Relaxed point defects in RaRuO3 (Pm-3m)

Each is one defect in a periodic cell, named by the atoms that it adds and removes. Nearby atoms may have rearranged, and its site needn't be the most stable one. Unless it was free, the lattice is the bulk crystal's, which may come from another functional.

One O vacancy (O35Ra12Ru12, net moment 28.2 μB), relaxed in r2SCAN:
59
Lattice="4.0733 8.1465 4.0733 4.0733 4.0733 -8.1465 -8.1465 4.0733 4.0733" pbc="T T T"
O 2.091 4.1 -6.11
Ru 1.946 6.11 -6.107
O 6.055 8.12 -6.11
O 2.084 6.109 -4.1
Ra 0 8.147 -4.073
O 2.057 10.181 -4.076
O 6.11 10.183 -4.073
Ra 4.081 8.17 -4.048
O -0.003 2.044 -2.035
O 2.037 4.073 -2.037
O -4.053 6.101 -2.035
Ru -2.039 6.112 -2.041
O -0.001 6.118 -2.047
Ru 2.039 6.11 -2.039
O 2.06 8.139 -2.046
O -2.082 8.172 -2.041
Ru -1.946 10.183 -2.039
O 0.129 10.176 -2.045
Ru 2.072 10.183 -2.04
O 4.116 10.191 -2.047
Ru 6.124 10.186 -2.04
O 2.037 12.22 -2.037
O -1.991 2.041 0.034
Ra -0.003 4.107 -0.029
O -6.098 6.112 -0.008
O -2.037 6.11 0
O 2.025 6.108 0.008
Ra -4.07 8.113 0.029
Ra 0.011 8.141 0.005
Ra 4.073 8.147 0
O -2.082 10.179 -0.034
O 2.056 10.182 -0.004
Ra 0.007 12.216 0.008
Ra 4.072 12.21 0.004
O 2.016 14.258 0.003
O -1.992 4.048 2.041
Ru -6.113 6.11 2.039
O -4.072 6.101 2.047
Ru -2.035 6.108 2.041
O -0.02 6.118 2.035
Ru 2.023 6.107 2.04
O -2.04 8.16 2.033
O 2.033 8.162 2.044
O -4.07 10.176 2.035
Ru -2.04 10.184 2.037
O 0 10.183 2.037
Ru 2.04 10.183 2.037
O -2.033 12.205 2.029
O 2.04 12.207 2.04
O -6.157 6.111 4.1
Ra -4.072 8.156 4.069
Ra -0.007 8.15 4.065
O -2.056 10.184 4.078
Ra -0.011 12.225 4.068
O -4.116 10.175 6.12
Ru -2.072 10.183 6.114
O -0.129 10.19 6.118
O -2.06 12.228 6.119
Ra -4.081 12.196 8.121
